Relaxed structures from a DFT study of interstitial H next to interstitial H in Al2O3 (C2/m)

They can include metastable forms and reference structures, such as a clean host or a free molecule. Learned potentials proposed many of the starting structures, and made any amorphous part.

A periodic cell (Al76H2O114, charge -2), relaxed in DD-r2SCAN (33.2% exact exchange):
192
Lattice="1.3586 11.5454 -5.41 -10.3475 5.7727 -5.41 3.1359 7.2159 10.82" pbc="T T T"
Al -8.335 14.461 -9.219
Al -8.325 17.38 -9.22
O -7.921 11.554 -7.555
O -7.947 14.435 -7.525
O -7.953 17.322 -7.514
Al -5.136 13.017 -7.021
Al -5.149 15.942 -7.013
O -4.209 11.563 -6.76
O -4.224 14.472 -6.737
Al -8.221 10.103 -6.409
Al -8.246 12.978 -6.397
Al -2.399 14.44 -6.406
Al -8.257 15.873 -6.392
O -6.408 10.105 -5.842
O -0.571 11.552 -5.775
O -6.409 13.016 -5.789
O -6.435 15.877 -5.773
O -6.477 18.721 -5.706
O -8.371 8.613 -5.112
O -8.366 11.585 -5.113
O -2.535 13.007 -5.064
O -2.582 15.881 -5.056
O -2.554 10.107 -5.041
O -8.408 14.429 -5.047
Al -6.568 5.758 -4.453
Al -6.556 8.653 -4.453
Al -6.533 11.568 -4.47
Al -0.737 10.119 -4.42
Al -0.697 13.02 -4.425
Al -6.586 14.433 -4.428
Al -6.597 17.329 -4.423
Al -6.622 20.204 -4.41
O -4.711 8.624 -4.16
O -4.694 11.599 -4.169
O 1.094 10.14 -4.094
O 1.122 13.062 -4.11
O -4.756 14.436 -4.095
O -4.769 17.324 -4.085
Al -3.821 7.193 -3.808
Al -3.875 10.108 -3.807
Al -3.79 13.014 -3.808
Al -3.846 15.885 -3.807
O -6.829 7.164 -3.382
H -8.672 10.072 -3.447
O -6.578 10.149 -3.392
O -6.896 4.325 -3.304
O -1.037 8.667 -3.296
O -1.041 11.564 -3.307
O -6.89 12.985 -3.305
O -1.099 14.424 -3.282
O -6.896 15.871 -3.294
O -6.922 18.752 -3.264
O -6.918 21.647 -3.262
O -3.461 4.342 -2.116
O -3.378 7.208 -2.131
O -3.396 10.11 -2.128
O -3.454 12.97 -2.103
O -3.458 15.866 -2.113
O -3.458 18.765 -2.123
H -7.53 8.689 -1.963
Al -0.645 2.887 -1.585
Al -0.663 5.765 -1.576
Al -6.601 7.382 -1.637
Al -0.649 8.649 -1.602
Al -6.568 9.948 -1.639
Al -0.706 11.52 -1.601
Al -6.518 12.926 -1.6
Al -0.62 14.426 -1.602
Al -6.508 15.845 -1.601
Al -0.674 17.341 -1.601
Al -6.505 18.748 -1.589
Al -6.51 21.643 -1.586
O 0.291 4.33 -1.329
O -5.618 5.865 -1.33
O 0.273 7.21 -1.324
O 0.26 10.097 -1.315
O -5.617 11.471 -1.299
O -5.589 14.394 -1.315
O -5.583 17.298 -1.309
O -5.584 20.198 -1.299
O -5.427 8.649 -1.246
O 0.198 12.935 -1.24
O 0.215 15.909 -1.25
Al -3.791 5.808 -0.998
Al -3.694 8.65 -0.988
Al -3.799 11.514 -0.985
Al -3.759 14.415 -0.989
Al -3.76 17.316 -0.998
Al -3.761 20.207 -0.996
Al 2.037 12.966 -0.939
O -1.96 2.883 -0.388
O -1.969 5.778 -0.374
O -1.914 8.652 -0.353
O -1.942 14.426 -0.368
O -1.961 17.33 -0.366
O -7.831 10.148 -0.297
O -1.961 11.527 -0.345
O -7.798 13.002 -0.349
O -3.885 7.21 0.375
O -3.894 10.105 0.388
O 1.913 11.518 0.38
O -3.924 12.982 0.366
O 1.913 14.428 0.433
O -3.919 15.869 0.352
O -3.923 18.768 0.353
O -3.919 21.653 0.361
Al -2.16 4.338 0.989
Al -2.063 7.18 0.999
Al -2.097 10.093 0.996
Al -7.966 11.535 0.991
Al -2.103 12.977 0.974
Al -2.104 15.866 0.968
Al -2.111 18.761 0.978
O -0.427 4.339 1.247
O -0.236 7.123 1.331
O -6.145 8.658 1.33
O -0.272 10.062 1.327
O -6.134 11.55 1.332
O -6.126 14.435 1.308
O -0.293 15.868 1.345
O -6.123 17.324 1.3
O -0.291 18.757 1.322
O -6.124 20.224 1.309
O -0.286 12.971 1.351
Al 0.714 3.04 1.64
Al 0.746 5.606 1.638
Al -5.191 7.223 1.577
Al 0.653 8.591 1.604
Al -5.209 10.101 1.585
Al 0.641 11.516 1.612
Al -5.203 12.989 1.6
Al 0.634 14.422 1.635
Al -5.197 15.879 1.586
Al 0.637 17.313 1.623
Al -5.202 18.774 1.59
O -2.476 5.78 2.132
O -2.393 8.646 2.116
O -2.405 11.541 2.124
O -2.413 14.424 2.101
O -2.416 17.315 2.092
O -2.414 20.208 2.107
O 1.042 8.663 3.304
O -4.809 10.102 3.289
O 1.054 11.541 3.303
O -4.803 12.985 3.289
O 1.057 14.434 3.318
O -4.79 15.875 3.263
O 1.054 17.325 3.31
O 1.046 20.208 3.286
O 0.724 2.839 3.393
O 0.975 5.824 3.382
Al -2.026 8.676 3.811
Al -2.008 11.556 3.812
Al -1.997 14.437 3.788
Al -1.994 17.327 3.776
O -1.119 7.242 4.127
O -1.086 10.112 4.104
O -6.94 11.542 4.102
O -1.069 12.992 4.089
O -6.931 14.427 4.079
O -1.067 15.881 4.066
Al 0.745 10.1 4.423
Al -5.118 11.552 4.422
Al 0.751 12.988 4.433
Al -5.1 14.442 4.42
Al 0.744 15.884 4.443
Al 0.743 18.773 4.437
Al 0.702 4.336 4.453
Al 0.714 7.23 4.453
O -3.31 8.669 5.044
O 2.559 10.097 5.05
O -3.293 11.537 5.038
O -3.273 14.409 4.995
O 2.564 12.981 5.058
O 2.56 15.881 5.059
O 0.555 5.795 5.826
O 0.575 8.667 5.782
O 0.592 11.535 5.777
O -5.268 12.975 5.76
O 0.602 14.419 5.777
Al 2.4 8.652 6.399
Al -3.463 10.104 6.398
Al 2.402 11.542 6.406
Al 2.4 14.434 6.409
O -1.632 10.092 6.717
O -1.6 12.962 6.693
Al -0.711 8.648 7.009
Al -0.692 11.528 7.01
O 2.084 7.219 7.532
O 2.09 10.102 7.532
O 2.098 12.985 7.534
Al 2.485 7.215 9.22

A periodic cell (Al76H2O114, charge +2), relaxed in r2SCAN:
192
Lattice="1.3651 11.64 -5.4524 -10.4439 5.82 -5.4524 3.1743 7.275 10.9047" pbc="T T T"
Al -8.419 14.56 -9.282
Al -8.427 17.459 -9.273
O -7.969 11.633 -7.691
O -8.024 14.556 -7.571
O -8.009 17.469 -7.578
Al -5.209 16.017 -7.052
Al -5.148 13.122 -7.035
O -4.227 11.662 -6.752
O -4.248 14.577 -6.765
Al -8.359 13.199 -6.369
Al -2.404 14.564 -6.446
Al -8.335 16.037 -6.442
Al -8.367 10.187 -6.315
O -6.511 10.187 -5.891
O -0.57 11.651 -5.815
O -6.509 13.071 -5.849
O -6.504 16 -5.811
O -6.5 18.915 -5.82
O -8.492 8.724 -5.124
O -2.568 10.191 -5.084
O -8.493 11.651 -5.123
O -2.565 13.105 -5.082
O -8.493 14.558 -5.066
O -2.573 16.008 -5.088
Al -6.658 17.469 -4.459
Al -6.654 20.371 -4.461
Al -6.655 5.791 -4.431
Al -6.632 8.714 -4.449
Al -0.747 10.189 -4.444
Al -6.63 11.659 -4.446
Al -0.743 13.099 -4.445
Al -6.648 14.573 -4.436
O -4.809 8.734 -4.142
O 1.09 10.187 -4.121
O -4.805 11.636 -4.141
O 1.104 13.097 -4.143
O -4.813 14.541 -4.132
O -4.817 17.452 -4.127
Al -3.872 16 -3.85
Al -3.876 7.271 -3.837
Al -3.856 10.183 -3.835
Al -3.86 13.092 -3.84
O -6.974 10.187 -3.354
O -6.987 4.346 -3.306
O -6.976 7.273 -3.332
O -1.075 8.731 -3.314
O -1.057 11.645 -3.314
O -6.97 13.1 -3.328
O -1.047 14.556 -3.317
O -6.98 16.013 -3.322
O -6.98 18.915 -3.329
O -6.97 21.819 -3.318
O -3.467 4.371 -2.137
O -3.471 7.275 -2.135
O -3.468 10.185 -2.13
O -3.47 13.092 -2.131
O -3.465 15.997 -2.14
O -3.465 18.906 -2.139
Al -0.678 5.816 -1.619
Al -6.574 7.281 -1.614
Al -0.666 8.726 -1.61
Al -6.576 10.189 -1.626
Al -0.67 11.639 -1.602
Al -6.575 13.1 -1.609
Al -0.664 14.548 -1.604
Al -6.592 16.009 -1.62
Al -0.662 17.456 -1.608
Al -6.588 18.911 -1.629
Al -6.564 21.819 -1.611
O 0.329 4.365 -1.385
O -5.634 5.828 -1.33
O 0.298 7.256 -1.348
O -5.634 8.736 -1.342
O 0.272 10.181 -1.318
O -5.635 11.643 -1.337
O 0.272 13.094 -1.317
O -5.638 14.561 -1.32
O 0.273 16.003 -1.317
O -5.64 17.459 -1.313
O -5.633 20.354 -1.314
Al -3.79 5.824 -0.999
Al -3.79 8.729 -0.999
Al -3.792 11.634 -0.996
Al 2.111 13.105 -0.989
Al -3.789 14.539 -1.013
Al -3.785 17.451 -1.031
Al -3.788 20.359 -1.014
O -1.938 2.923 -0.366
O -1.946 5.814 -0.367
O -1.953 8.723 -0.363
O -7.862 10.185 -0.371
O -1.964 11.646 -0.356
O -7.87 13.093 -0.365
O -1.962 14.558 -0.348
O -1.959 17.455 -0.344
O -3.945 7.27 0.36
O -3.949 10.182 0.362
O 1.948 11.645 0.367
O -3.954 13.108 0.371
O 1.954 14.554 0.363
O -3.955 16.013 0.354
O -3.955 18.897 0.356
O -3.953 21.806 0.376
Al -2.112 4.371 1
Al -2.119 7.281 0.998
Al -2.124 10.19 1.001
Al -8.019 11.631 0.996
Al -2.129 13.097 1.004
Al -2.101 16.004 0.983
Al -2.104 18.904 0.986
O -0.251 4.371 1.29
O -0.269 7.286 1.31
O -6.18 8.72 1.322
O -0.285 10.2 1.331
O -6.179 11.626 1.326
O -0.293 13.112 1.343
O -6.211 14.512 1.324
O -0.281 16.013 1.345
O -6.238 17.453 1.312
O -0.285 18.905 1.348
O -6.21 20.395 1.326
Al -5.34 15.986 1.438
Al -5.341 18.92 1.439
Al 0.658 2.91 1.622
Al 0.654 5.834 1.62
Al -5.24 7.267 1.602
Al 0.644 8.748 1.631
Al -5.241 10.171 1.606
Al 0.654 11.654 1.616
Al -5.242 13.072 1.617
Al 0.669 14.556 1.614
Al 0.68 17.46 1.617
O -2.416 5.822 2.134
O -2.434 8.731 2.137
O -2.452 11.649 2.14
O -2.47 14.592 2.171
O -2.47 17.456 2.191
O -2.472 20.32 2.178
H -3.832 15.982 3.067
H -3.834 18.961 3.071
O -4.792 16.011 3.213
O 1.071 2.914 3.317
O 1.067 5.82 3.316
O 1.06 8.728 3.328
O -4.835 10.169 3.319
O 1.067 11.634 3.322
O -4.847 13.085 3.331
O 1.072 14.545 3.322
O 1.07 17.463 3.327
O 1.077 20.38 3.324
Al -2.038 8.722 3.846
Al -2.043 11.625 3.845
Al -1.978 14.524 3.863
Al -1.922 17.462 3.874
O -1.098 7.271 4.139
O -1.104 10.176 4.138
O -6.988 11.635 4.136
O -1.083 13.067 4.137
O -6.964 14.566 4.103
O -1.057 15.986 4.149
Al 0.754 13.088 4.45
Al 0.751 4.366 4.459
Al 0.744 7.27 4.459
Al 0.735 10.179 4.453
Al -5.153 11.605 4.454
Al -5.177 14.447 4.53
Al 0.783 16.002 4.458
Al 0.792 18.926 4.464
O -3.331 8.714 5.109
O 2.571 10.18 5.093
O -3.334 11.635 5.098
O 2.577 13.088 5.091
O -3.336 14.575 5.052
O 2.587 16.003 5.091
O 0.592 5.817 5.816
O 0.576 8.724 5.822
O 0.568 11.63 5.82
O -5.315 13.086 5.838
O 0.588 14.544 5.819
Al 2.387 8.709 6.446
Al 2.359 11.633 6.441
Al -3.499 10.167 6.464
Al 2.391 14.56 6.45
O -1.667 10.169 6.796
O -1.652 13.095 6.773
Al -0.707 8.724 7.074
Al -0.726 11.631 7.069
O 2.1 7.265 7.59
O 2.1 10.177 7.585
O 2.101 13.092 7.583
Al 2.523 7.273 9.29
Al 2.503 10.186 9.285

A periodic cell (Al76H2O114), relaxed in r2SCAN:
192
Lattice="1.3651 11.64 -5.4524 -10.4439 5.82 -5.4524 3.1743 7.275 10.9047" pbc="T T T"
Al -8.42 14.546 -9.29
Al -8.423 17.459 -9.282
O -8.019 11.642 -7.584
O -8.01 14.549 -7.585
O -8.007 17.459 -7.581
Al -5.205 13.097 -7.063
Al -5.202 16.006 -7.066
O -4.266 11.644 -6.774
O -4.266 14.551 -6.777
Al -8.33 13.097 -6.45
Al -8.348 10.199 -6.438
Al -2.426 14.553 -6.45
Al -8.322 16.003 -6.448
O -6.503 10.183 -5.818
O -0.597 11.641 -5.812
O -6.498 13.092 -5.817
O -6.491 15.999 -5.817
O -6.491 18.914 -5.818
O -8.492 8.724 -5.069
O -2.58 10.188 -5.08
O -8.491 11.639 -5.086
O -2.586 13.095 -5.088
O -8.486 14.546 -5.087
O -2.586 16.008 -5.089
Al -6.655 5.818 -4.457
Al -6.654 8.734 -4.457
Al -0.753 10.187 -4.452
Al -6.656 11.64 -4.454
Al -0.754 13.094 -4.458
Al -6.654 14.548 -4.455
Al -6.649 17.457 -4.457
Al -6.654 20.368 -4.457
O -4.814 8.73 -4.125
O 1.088 10.183 -4.122
O -4.815 11.638 -4.129
O 1.085 13.094 -4.122
O -4.813 14.549 -4.128
O -4.812 17.461 -4.128
Al -3.874 7.277 -3.834
Al -3.875 10.185 -3.837
Al -3.877 13.093 -3.843
Al -3.876 16.005 -3.843
O -6.971 4.365 -3.32
O -6.962 7.276 -3.327
O -1.066 8.731 -3.317
O -6.969 10.186 -3.32
O -1.067 11.64 -3.318
O -6.97 13.095 -3.319
O -1.071 14.55 -3.325
O -6.969 16.003 -3.319
O -6.97 18.912 -3.321
O -6.977 21.821 -3.322
O -3.477 4.369 -2.132
O -3.473 7.278 -2.128
O -3.473 10.187 -2.129
O -3.468 13.092 -2.139
O -3.467 16.006 -2.138
O -3.474 18.912 -2.129
Al -0.676 2.916 -1.613
Al -0.675 5.827 -1.613
Al -6.567 7.278 -1.616
Al -0.664 8.733 -1.61
Al -6.567 10.187 -1.612
Al -0.655 11.638 -1.615
Al -6.57 13.096 -1.61
Al -0.656 14.548 -1.625
Al -6.574 16.002 -1.609
Al -0.657 17.458 -1.618
Al -6.568 18.909 -1.613
Al -6.577 21.816 -1.614
O 0.254 4.375 -1.313
O -5.632 5.822 -1.325
O 0.271 7.277 -1.323
O -5.63 8.732 -1.323
O 0.28 10.184 -1.324
O -5.63 11.642 -1.324
O 0.282 13.094 -1.335
O -5.625 14.55 -1.326
O 0.279 16.002 -1.337
O -5.631 17.455 -1.324
O -5.633 20.365 -1.323
Al -3.793 5.823 -0.995
Al -3.79 8.733 -0.992
Al -3.787 11.642 -0.993
Al 2.121 13.094 -0.992
Al -3.779 14.549 -1.016
Al -3.788 17.456 -0.994
Al -3.791 20.364 -0.996
O -1.965 2.913 -0.364
O -1.964 5.825 -0.363
O -1.957 8.732 -0.362
O -7.86 10.184 -0.367
O -1.945 11.638 -0.367
O -7.872 13.09 -0.375
O -1.948 14.549 -0.378
O -1.946 17.462 -0.367
O -3.95 7.279 0.368
O -3.944 10.188 0.37
O 1.972 11.628 0.361
O -3.94 13.075 0.357
O 1.963 14.547 0.363
O -3.94 16.024 0.357
O -3.945 18.912 0.37
O -3.952 21.824 0.369
Al -2.12 4.365 0.994
Al -2.119 7.275 0.997
Al -2.112 10.183 1.001
Al -8.023 11.639 0.992
Al -2.057 13.076 0.977
Al -2.057 16.024 0.977
Al -2.112 18.916 1
O -0.28 4.361 1.326
O -0.277 7.271 1.322
O -6.178 8.733 1.326
O -0.268 10.179 1.324
O -6.187 11.641 1.32
O -0.227 13.071 1.292
O -6.264 14.549 1.294
O -0.227 16.03 1.295
O -6.189 17.457 1.319
O -0.27 18.919 1.327
O -6.18 20.366 1.325
Al 0.656 2.908 1.622
Al 0.658 5.816 1.61
Al -5.241 7.278 1.615
Al 0.664 8.722 1.61
Al -5.242 10.191 1.614
Al 0.69 11.622 1.612
Al -5.275 13.114 1.607
Al 0.664 14.55 1.611
Al -5.277 15.985 1.607
Al 0.691 17.478 1.616
Al -5.244 18.907 1.612
H -4.01 14.55 1.655
O -2.434 5.82 2.131
O -2.431 8.73 2.135
O -2.415 11.649 2.133
O -2.192 14.55 2.128
O -2.415 17.451 2.134
O -2.43 20.37 2.134
H -4.261 14.55 2.343
O 1.072 2.907 3.323
O 1.065 5.815 3.314
O 1.064 8.727 3.317
O -4.845 10.181 3.323
O 1.073 11.636 3.321
O -4.912 13.067 3.348
O 1.052 14.551 3.323
O -4.913 16.032 3.348
O 1.074 17.466 3.327
O 1.063 20.373 3.321
Al -2.03 8.727 3.842
Al -2.03 11.637 3.845
Al -2.029 17.464 3.846
Al -1.965 14.55 3.867
O -1.089 7.273 4.126
O -1.093 10.182 4.129
O -7.016 11.63 4.14
O -7.021 14.549 4.14
O -1.076 13.074 4.155
O -1.076 16.026 4.156
Al 0.752 7.269 4.447
Al 0.753 4.362 4.456
Al 0.748 10.185 4.451
Al -5.174 11.625 4.468
Al 0.76 13.089 4.459
Al -5.193 14.55 4.502
Al 0.759 16.011 4.462
Al 0.749 18.919 4.46
O -3.323 8.73 5.089
O 2.569 10.189 5.08
O -3.329 11.641 5.087
O 2.582 13.096 5.086
O -3.322 14.55 5.059
O 2.58 16 5.091
O 0.599 5.824 5.807
O 0.58 8.731 5.814
O 0.591 11.641 5.819
O -5.318 13.1 5.836
O 0.592 14.551 5.823
Al 2.384 8.729 6.447
Al 2.415 11.639 6.45
Al -3.483 10.186 6.451
Al 2.422 14.55 6.452
O -1.642 10.192 6.776
O -1.641 13.099 6.779
Al -0.707 8.738 7.067
Al -0.701 11.645 7.064
O 2.082 7.265 7.586
O 2.083 10.192 7.588
O 2.103 13.098 7.584
Al 2.497 7.268 9.291

A periodic cell (Al76H2O114, charge -2), relaxed in r2SCAN:
192
Lattice="1.3651 11.64 -5.4524 -10.4439 5.82 -5.4524 3.1743 7.275 10.9047" pbc="T T T"
Al -8.42 14.579 -9.291
Al -8.409 17.523 -9.292
O -7.999 11.649 -7.616
O -8.025 14.554 -7.585
O -8.03 17.464 -7.574
Al -5.187 13.124 -7.076
Al -5.199 16.073 -7.068
O -4.253 11.657 -6.811
O -4.267 14.59 -6.789
Al -8.3 10.186 -6.462
Al -2.426 14.558 -6.458
Al -8.326 13.084 -6.449
Al -8.336 16.004 -6.443
O -6.472 10.188 -5.888
O -0.583 11.646 -5.82
O -6.471 13.122 -5.835
O -6.498 16.007 -5.818
O -6.539 18.873 -5.749
O -8.45 8.682 -5.154
O -8.445 11.682 -5.155
O -2.58 10.19 -5.08
O -2.562 13.112 -5.103
O -8.487 14.548 -5.086
O -2.609 16.011 -5.095
Al -6.631 5.806 -4.485
Al -6.619 8.724 -4.487
Al -0.747 10.202 -4.453
Al -6.596 11.662 -4.503
Al -0.707 13.126 -4.457
Al -6.649 14.551 -4.461
Al -6.659 17.471 -4.455
Al -6.684 20.369 -4.442
O -4.758 8.697 -4.19
O -4.741 11.692 -4.2
O 1.099 10.223 -4.127
O 1.127 13.17 -4.141
O -4.802 14.554 -4.127
O -4.814 17.466 -4.118
Al -3.861 7.253 -3.838
Al -3.912 10.191 -3.836
Al -3.83 13.119 -3.839
Al -3.886 16.014 -3.837
H -8.757 10.156 -3.481
O -6.894 7.224 -3.407
O -6.648 10.232 -3.418
O -6.959 4.361 -3.328
O -1.049 8.739 -3.321
O -1.053 11.658 -3.332
O -6.954 13.091 -3.33
O -1.113 14.541 -3.307
O -6.96 16.001 -3.319
O -6.985 18.906 -3.288
O -6.981 21.824 -3.286
O -3.494 4.377 -2.133
O -3.41 7.267 -2.149
O -3.427 10.193 -2.145
O -3.487 13.077 -2.12
O -3.491 15.996 -2.131
O -3.491 18.919 -2.141
H -7.592 8.759 -1.97
Al -6.626 10.028 -1.651
Al -0.652 2.911 -1.597
Al -0.67 5.812 -1.589
Al -6.658 7.444 -1.648
Al -0.655 8.72 -1.614
Al -0.711 11.615 -1.613
Al -6.575 13.032 -1.612
Al -0.629 14.544 -1.615
Al -6.565 15.975 -1.613
Al -0.68 17.482 -1.613
Al -6.562 18.902 -1.6
Al -6.567 21.821 -1.597
O 0.292 4.365 -1.339
O -5.668 5.913 -1.34
O 0.274 7.269 -1.334
O -5.473 8.72 -1.256
O 0.262 10.18 -1.324
O -5.667 11.565 -1.311
O 0.201 13.043 -1.252
O -5.64 14.512 -1.325
O 0.218 16.038 -1.262
O -5.633 17.44 -1.318
O -5.634 20.363 -1.309
Al -3.826 5.856 -1.008
Al -3.726 8.721 -0.998
Al -3.833 11.608 -0.994
Al -3.793 14.533 -0.999
Al -3.794 17.458 -1.008
Al -3.795 20.373 -1.005
Al 2.056 13.072 -0.948
O -1.979 2.906 -0.391
O -1.987 5.826 -0.378
O -1.932 8.724 -0.357
O -7.867 13.108 -0.352
O -1.96 14.545 -0.371
O -1.979 17.472 -0.37
O -7.899 10.232 -0.298
O -1.978 11.623 -0.349
O -3.918 7.269 0.379
O -3.927 10.189 0.392
O 1.931 11.612 0.383
O -3.958 13.089 0.369
O 1.932 14.546 0.437
O -3.953 15.999 0.355
O -3.956 18.922 0.356
O -3.952 21.83 0.365
Al -2.18 4.374 0.999
Al -2.08 7.239 1.009
Al -2.114 10.177 1.006
Al -8.035 11.629 1.001
Al -2.12 13.083 0.984
Al -2.121 15.996 0.978
Al -2.128 18.915 0.988
O -0.433 4.374 1.257
O -0.237 7.182 1.341
O -6.197 8.729 1.339
O -0.273 10.145 1.337
O -6.187 11.644 1.342
O -6.179 14.553 1.318
O -6.176 17.466 1.309
O -0.292 18.911 1.331
O -6.177 20.39 1.319
O -0.287 13.078 1.36
O -0.294 15.998 1.354
Al 0.753 5.651 1.649
Al -5.236 7.282 1.589
Al 0.658 8.662 1.616
Al -5.254 10.184 1.598
Al 0.646 11.611 1.624
Al -5.249 13.095 1.612
Al 0.64 14.54 1.647
Al -5.243 16.009 1.598
Al 0.643 17.455 1.635
Al -5.248 18.928 1.601
Al 0.721 3.067 1.652
O -2.412 8.717 2.133
O -2.423 11.636 2.142
O -2.431 14.542 2.118
O -2.434 17.457 2.11
O -2.432 20.374 2.125
O -2.495 5.827 2.15
O 1.054 8.733 3.329
O -4.848 10.185 3.314
O 1.066 11.636 3.328
O -4.842 13.091 3.314
O 1.068 14.552 3.343
O -4.829 16.006 3.287
O 1.065 17.467 3.335
O 1.057 20.373 3.311
O 0.742 2.862 3.419
O 0.988 5.871 3.408
Al -2.038 8.747 3.841
Al -2.02 11.65 3.842
Al -2.009 14.555 3.818
Al -2.006 17.469 3.806
O -1.091 10.194 4.137
O -6.996 11.636 4.135
O -1.074 13.098 4.122
O -6.988 14.545 4.111
O -1.072 16.011 4.099
O -1.123 7.3 4.159
Al 0.714 4.371 4.487
Al 0.725 7.289 4.486
Al 0.755 10.182 4.455
Al -5.159 11.647 4.455
Al 0.762 13.095 4.465
Al -5.14 14.561 4.452
Al 0.755 16.014 4.475
Al 0.754 18.926 4.47
O -3.297 14.527 5.034
O -3.335 8.74 5.083
O 2.586 10.179 5.088
O -3.317 11.632 5.078
O 2.59 13.088 5.097
O 2.587 16.011 5.098
O 0.586 8.738 5.828
O 0.604 11.63 5.823
O -5.308 13.082 5.806
O 0.613 14.538 5.823
O 0.566 5.842 5.872
Al 2.428 8.722 6.45
Al -3.486 10.187 6.45
Al 2.429 11.637 6.458
Al 2.428 14.552 6.461
O -1.608 13.07 6.746
O -1.64 10.176 6.769
Al -0.711 8.719 7.063
Al -0.693 11.623 7.065
O 2.111 7.278 7.591
O 2.117 10.185 7.592
O 2.124 13.091 7.594
Al 2.518 7.275 9.293
